Relaxed surfaces of ThSe2 (P-62m)

Miller indices refer to the conventional cell with roughly a = 7.8 Å, c = 4.3 Å. A slab's termination, or an adsorbate's site, needn't be the most stable one. Unless it was free, the lattice is the bulk crystal's, which may come from another functional.

A (10-10) slab (12 Se and 6 Th atoms), relaxed in r2SCAN:
18
Lattice="4.3947 0 0 0 7.7793 0 0 0 27.8042" pbc="T T F"
Se 2.197 0.786 6.972
Th 0 0.006 8.48
Se 0 4.925 8.542
Se 0 2.151 10.43
Th 2.197 4.218 10.488
Se 2.197 7.243 10.677
Se 0 5.142 12.282
Th 0 0.273 12.786
Se 2.197 2.532 13.185
Se 2.197 6.421 14.619
Th 0 4.163 15.018
Se 0 1.253 15.522
Se 2.197 3.353 17.127
Th 2.197 0.328 17.317
Se 0 6.041 17.374
Se 0 1.036 19.262
Th 0 3.895 19.325
Se 2.197 4.675 20.832
